Relaxed surfaces of NbGaGe (Cmcm)

Miller indices refer to the conventional cell with roughly a = 3.7 Å, b = 14.4 Å, c = 3.7 Å. A slab's termination, or an adsorbate's site, needn't be the most stable one. Unless it was free, the lattice is the bulk crystal's, which may come from another functional.

A (010) slab (4 Ga, 4 Ge and 4 Nb atoms), relaxed in r2SCAN:
12
Lattice="3.6768 0 0 0 3.6815 0 0 0 27.3207" pbc="T T F"
Ge 0 0.92 7.384
Nb 1.838 2.761 7.914
Ga 1.838 0.92 10.047
Ga 0 2.761 10.032
Nb 0 0.92 12.216
Ge 1.838 2.761 12.707
Ge 1.838 0.92 14.613
Nb 0 2.761 15.105
Ga 0 0.92 17.288
Ga 1.838 2.761 17.273
Nb 1.838 0.92 19.406
Ge 0 2.761 19.936
